Relaxed point defects in LaGaTeO6 (P-31c)

Each is one defect in a periodic cell, named by the atoms that it adds and removes. Nearby atoms may have rearranged, and its site needn't be the most stable one. Unless it was free, the lattice is the bulk crystal's, which may come from another functional.

One O vacancy (Ga8La8O47Te8, charge +2), loosely relaxed in r2SCAN:
71
Lattice="10.308 0 0 5.154 8.927 0 0 0 10.4751" pbc="T T T"
O 7.082 0.038 1.526
O 1.636 2.566 1.459
O 6.844 2.766 1.51
O 4.526 4.523 1.518
O 9.686 4.479 1.505
O 11.921 6.116 1.487
O 6.757 6.227 1.482
O 4.238 7.281 1.5
O 9.336 1.587 1.551
O 4.134 1.664 1.572
O 9.376 7.221 1.574
Te 7.739 1.472 2.628
Ga 10.285 2.944 2.597
Ga 5.266 3.052 2.609
Te 10.378 5.905 2.597
Te 5.167 6.003 2.58
Ga 12.898 7.443 2.609
Te 2.668 1.688 2.777
Ga 7.814 7.229 2.76
O 3.158 0.017 3.5
O 11.086 4.434 3.616
O 5.915 4.588 3.646
O 6.102 7.327 3.648
O 8.365 0.031 3.727
O 1.041 1.648 3.735
O 6.148 1.665 3.703
O 8.675 2.763 3.707
O 3.619 6.135 3.695
O 11.27 7.19 3.715
O 3.615 2.888 3.811
O 8.83 6.01 3.773
La 7.719 4.403 5.298
La 12.859 4.606 5.315
La 10.373 8.895 5.282
La 15.406 8.907 5.285
O 4.232 1.646 6.78
O 9.371 1.697 6.766
O 6.71 2.804 6.767
O 11.893 2.846 6.769
O 4.487 4.411 6.763
O 9.644 4.436 6.774
O 6.787 6.163 6.763
O 11.887 6.191 6.768
O 9.292 7.319 6.787
O 14.412 7.253 6.754
O 7.057 8.901 6.759
O 12.229 8.896 6.763
Ga 7.716 1.515 7.848
Ga 2.564 1.489 7.852
Te 5.132 2.964 7.859
Te 10.311 2.988 7.853
Ga 5.143 5.941 7.851
Ga 10.256 5.962 7.88
Te 12.847 7.437 7.855
Te 7.7 7.459 7.862
O 11.216 1.683 8.941
O 3.556 2.815 8.946
O 5.786 4.419 8.945
O 13.785 6.164 8.949
O 6.099 7.31 8.93
O 13.489 8.896 8.944
O 6.072 1.688 8.954
O 8.73 2.812 8.953
O 10.951 4.436 8.954
O 8.616 6.16 8.952
O 11.282 7.294 8.955
O 8.335 8.89 8.995
La 10.147 0.016 10.351
La 2.586 4.466 10.418
La 7.726 4.467 10.438
La 10.346 8.922 10.451

One O vacancy (Ga8La8O47Te8), loosely relaxed in r2SCAN:
71
Lattice="10.308 0 0 5.154 8.927 0 0 0 10.4751" pbc="T T T"
La 7.726 4.557 0.015
La 10.425 8.793 0.008
O 4.319 1.566 1.406
O 7.223 0.096 1.488
O 9.447 1.652 1.547
O 6.938 2.835 1.527
O 1.732 2.958 1.499
O 4.572 4.509 1.451
O 11.82 6.283 1.471
O 4.228 7.242 1.548
O 9.666 4.565 1.55
O 6.746 6.201 1.62
O 9.268 7.274 1.639
Te 2.561 1.38 2.421
Ga 5.193 2.916 2.499
Te 7.843 1.53 2.619
Ga 10.415 3.047 2.607
Te 5.113 5.927 2.633
Te 10.323 6.001 2.65
Ga 12.889 7.485 2.673
Ga 7.742 7.284 2.921
O 3.575 2.592 3.578
O 8.467 0.065 3.713
O 6.248 1.672 3.678
O 1.067 1.789 3.742
O 8.748 2.817 3.716
O 5.761 4.467 3.697
O 11.085 4.591 3.681
O 3.491 6.023 3.654
O 11.202 7.353 3.697
O 8.782 5.983 3.829
O 5.992 7.22 3.785
O 8.294 8.848 3.814
La 5.077 0.136 5.205
La 0.114 0.179 5.226
La 2.635 4.2 5.172
La 7.646 4.364 5.274
O 4.529 4.463 6.748
O 12.015 6.033 6.705
O 14.519 7.35 6.737
O 12.173 8.842 6.722
O 9.29 1.679 6.791
O 4.11 1.782 6.754
O 6.647 2.757 6.756
O 11.782 2.759 6.781
O 9.569 4.401 6.791
O 6.876 6.151 6.805
O 9.353 7.338 6.789
O 7.085 8.897 6.827
Te 12.891 7.388 7.745
Ga 7.633 1.46 7.846
Ga 10.322 5.922 7.785
Ga 5.2 5.988 7.826
Ga 2.523 1.504 7.938
Te 5.092 3.002 7.881
Te 10.223 2.955 7.892
Te 7.781 7.465 7.893
O 5.974 1.649 8.927
O 3.493 2.912 8.941
O 5.825 4.424 8.936
O 10.918 4.394 8.945
O 13.875 6.206 8.915
O 11.354 7.187 8.884
O 13.435 8.87 8.914
O 11.145 1.641 8.979
O 8.639 2.798 8.978
O 8.717 6.187 8.979
O 6.19 7.292 8.986
O 8.408 8.921 9.005
La 15.208 8.877 10.378
La 12.842 4.575 10.469

One O vacancy (Ga8La8O47Te8, charge +1, atomic moments summing to 0.7 μB), loosely relaxed in r2SCAN:
71
Lattice="10.308 0 0 5.154 8.927 0 0 0 10.4751" pbc="T T T"
O 7.193 0.081 1.492
O 4.27 1.574 1.471
O 9.431 1.628 1.544
O 6.921 2.815 1.522
O 1.721 2.859 1.481
O 4.545 4.497 1.484
O 9.675 4.542 1.532
O 11.832 6.253 1.473
O 4.208 7.23 1.528
O 6.73 6.205 1.57
O 9.281 7.253 1.612
Ga 5.24 2.962 2.542
Te 2.632 1.508 2.558
Te 7.827 1.509 2.616
Ga 10.375 3.024 2.591
Te 5.117 5.944 2.621
Te 10.329 5.978 2.636
Ga 12.883 7.473 2.664
Ga 7.748 7.251 2.86
O 8.447 0.049 3.714
O 6.236 1.67 3.688
O 1.071 1.752 3.722
O 3.615 2.687 3.668
O 8.745 2.793 3.711
O 5.817 4.51 3.686
O 11.086 4.551 3.655
O 3.518 6.049 3.674
O 6.014 7.264 3.731
O 11.201 7.323 3.699
O 8.297 8.879 3.691
O 8.784 5.991 3.813
La 5.123 0.11 5.243
La 2.604 4.318 5.242
La 10.365 0.126 5.256
La 7.67 4.358 5.288
O 12.002 6.064 6.724
O 14.499 7.344 6.747
O 12.176 8.851 6.733
O 9.288 1.682 6.786
O 4.13 1.759 6.763
O 6.645 2.766 6.763
O 11.794 2.76 6.771
O 9.594 4.402 6.785
O 4.513 4.464 6.765
O 6.865 6.149 6.793
O 9.356 7.331 6.782
O 7.095 8.892 6.792
Ga 10.31 5.92 7.803
Ga 5.2 5.981 7.833
Te 12.883 7.404 7.772
Ga 2.528 1.497 7.92
Ga 7.637 1.484 7.855
Te 5.088 2.998 7.886
Te 10.238 2.951 7.886
Te 7.773 7.464 7.876
O 5.98 1.658 8.942
O 3.489 2.903 8.944
O 5.812 4.424 8.947
O 10.931 4.39 8.946
O 13.875 6.222 8.933
O 11.346 7.186 8.905
O 13.416 8.884 8.926
O 11.148 1.627 8.962
O 8.654 2.804 8.974
O 8.705 6.184 8.968
O 6.182 7.301 8.966
O 8.405 8.915 8.991
La 12.859 4.588 10.443
La 15.205 8.865 10.357
La 7.732 4.542 10.468
La 10.417 8.794 10.462

One O vacancy (Ga8La8O47Te8, charge +2), relaxed in HSE06:
71
Lattice="10.308 0 0 5.154 8.927 0 0 0 10.4751" pbc="T T T"
O 7.076 0.042 1.532
O 1.64 2.558 1.466
O 6.856 2.766 1.516
O 4.528 4.527 1.521
O 9.684 4.479 1.511
O 11.919 6.111 1.491
O 6.755 6.213 1.491
O 4.245 7.285 1.505
O 9.335 1.578 1.561
O 4.132 1.667 1.58
O 9.378 7.213 1.582
Te 7.738 1.469 2.63
Ga 10.278 2.945 2.602
Ga 5.274 3.053 2.605
Te 10.378 5.903 2.595
Te 5.165 6.001 2.579
Ga 12.897 7.444 2.608
Te 2.672 1.694 2.778
Ga 7.813 7.212 2.76
O 3.14 0.017 3.469
O 11.085 4.44 3.61
O 5.912 4.589 3.641
O 6.1 7.317 3.641
O 8.363 0.034 3.728
O 1.052 1.653 3.736
O 6.15 1.661 3.699
O 8.668 2.759 3.705
O 3.618 6.132 3.689
O 11.262 7.19 3.71
O 3.611 2.893 3.808
O 8.831 6.002 3.767
La 7.718 4.407 5.294
La 12.859 4.601 5.311
La 10.382 8.895 5.286
La 15.415 8.91 5.278
O 4.239 1.648 6.785
O 9.378 1.698 6.771
O 6.708 2.81 6.772
O 11.89 2.852 6.777
O 4.485 4.409 6.769
O 9.641 4.431 6.78
O 6.795 6.166 6.77
O 11.893 6.189 6.772
O 9.291 7.327 6.793
O 14.411 7.26 6.76
O 7.055 8.899 6.767
O 12.228 8.892 6.77
Ga 7.716 1.521 7.847
Ga 2.564 1.49 7.853
Te 5.132 2.965 7.859
Te 10.313 2.989 7.854
Ga 5.148 5.942 7.852
Ga 10.254 5.962 7.88
Te 12.847 7.434 7.855
Te 7.7 7.462 7.864
O 11.211 1.685 8.939
O 3.559 2.821 8.941
O 8.734 2.818 8.948
O 5.79 4.415 8.939
O 10.954 4.433 8.949
O 8.613 6.163 8.947
O 13.778 6.161 8.941
O 6.102 7.315 8.928
O 13.491 8.891 8.934
O 6.068 1.689 8.95
O 11.285 7.302 8.951
O 8.337 8.887 8.991
La 10.129 0.018 10.339
La 2.588 4.467 10.42
La 7.731 4.468 10.436
La 10.337 8.925 10.459

One O vacancy (Ga8La8O47Te8, charge +1, atomic moments summing to 0.7 μB), loosely relaxed in HSE06:
71
Lattice="10.308 0 0 5.154 8.927 0 0 0 10.4751" pbc="T T T"
O 7.17 0.075 1.495
O 4.249 1.591 1.482
O 9.406 1.613 1.545
O 6.912 2.807 1.525
O 1.71 2.855 1.49
O 4.55 4.512 1.494
O 9.67 4.534 1.541
O 11.852 6.218 1.478
O 4.232 7.241 1.526
O 6.75 6.202 1.582
O 9.308 7.245 1.619
Ga 5.236 2.972 2.548
Te 2.624 1.522 2.573
Te 7.807 1.5 2.613
Ga 10.357 3.009 2.594
Te 5.135 5.954 2.62
Te 10.342 5.966 2.628
Ga 12.892 7.465 2.652
Ga 7.771 7.246 2.865
O 8.436 0.049 3.703
O 1.054 1.734 3.72
O 6.22 1.658 3.683
O 3.598 2.708 3.671
O 8.721 2.782 3.705
O 5.831 4.521 3.682
O 11.08 4.54 3.653
O 3.541 6.059 3.668
O 6.032 7.266 3.724
O 11.213 7.302 3.692
O 8.31 8.884 3.666
O 8.803 5.993 3.806
La 5.134 0.077 5.242
La 10.349 0.108 5.25
La 2.597 4.36 5.245
La 7.689 4.37 5.282
O 11.991 6.077 6.732
O 12.176 8.855 6.734
O 4.156 1.739 6.768
O 9.31 1.692 6.787
O 6.659 2.784 6.767
O 11.81 2.777 6.777
O 9.604 4.407 6.796
O 4.507 4.452 6.77
O 6.854 6.148 6.802
O 9.337 7.329 6.794
O 14.483 7.342 6.751
O 7.083 8.885 6.794
Ga 7.65 1.495 7.845
Ga 10.302 5.93 7.82
Ga 5.186 5.977 7.836
Te 12.873 7.409 7.771
Ga 2.535 1.492 7.911
Te 5.097 2.994 7.881
Te 10.255 2.96 7.886
Te 7.757 7.461 7.882
O 5.992 1.663 8.935
O 3.504 2.891 8.936
O 5.808 4.418 8.946
O 10.942 4.394 8.948
O 13.851 6.221 8.926
O 11.336 7.216 8.903
O 13.426 8.887 8.91
O 11.152 1.633 8.956
O 8.672 2.813 8.966
O 8.683 6.181 8.969
O 6.166 7.307 8.964
O 8.391 8.904 8.991
La 15.189 8.876 10.342
La 12.873 4.56 10.446
La 7.732 4.527 10.472
La 10.394 8.826 10.468

One O vacancy (Ga8La8O47Te8), loosely relaxed in HSE06:
71
Lattice="10.308 0 0 5.154 8.927 0 0 0 10.4751" pbc="T T T"
La 7.728 4.544 0.019
La 12.848 4.557 0
La 10.407 8.827 0.014
O 4.307 1.576 1.426
O 7.213 0.092 1.489
O 9.433 1.638 1.549
O 6.936 2.825 1.531
O 1.727 2.963 1.514
O 4.57 4.517 1.469
O 11.834 6.26 1.477
O 4.249 7.244 1.547
O 9.663 4.562 1.562
O 6.763 6.193 1.636
O 9.292 7.272 1.648
Te 2.556 1.397 2.439
Ga 5.193 2.917 2.507
Te 7.833 1.522 2.618
Ga 10.405 3.036 2.611
Te 5.13 5.931 2.635
Te 10.335 5.994 2.644
Ga 12.899 7.479 2.665
Ga 7.764 7.276 2.93
O 3.568 2.603 3.583
O 3.511 6.025 3.648
O 8.469 0.063 3.699
O 6.242 1.655 3.675
O 1.056 1.784 3.748
O 8.729 2.808 3.712
O 5.778 4.477 3.696
O 11.081 4.588 3.681
O 11.211 7.342 3.689
O 8.8 5.984 3.825
O 6.005 7.226 3.773
O 8.301 8.846 3.797
La 5.071 0.112 5.199
La 0.108 0.166 5.22
La 2.623 4.228 5.174
La 7.665 4.372 5.271
O 12.01 6.043 6.711
O 14.503 7.354 6.738
O 12.168 8.845 6.721
O 9.306 1.687 6.789
O 4.128 1.771 6.755
O 6.653 2.776 6.755
O 11.791 2.766 6.784
O 9.58 4.402 6.798
O 4.518 4.454 6.752
O 6.865 6.151 6.812
O 9.337 7.333 6.799
O 7.079 8.891 6.828
Te 12.88 7.394 7.739
Ga 7.64 1.471 7.832
Ga 10.319 5.928 7.796
Ga 5.185 5.987 7.824
Ga 2.529 1.499 7.932
Te 5.096 3.002 7.875
Te 10.234 2.96 7.891
Te 7.767 7.46 7.897
O 5.98 1.656 8.917
O 3.503 2.905 8.933
O 5.821 4.42 8.933
O 10.926 4.393 8.944
O 13.857 6.212 8.907
O 11.346 7.207 8.881
O 13.433 8.875 8.896
O 11.143 1.641 8.971
O 8.653 2.807 8.969
O 8.698 6.182 8.978
O 6.177 7.3 8.981
O 8.403 8.91 8.998
La 15.182 8.881 10.359
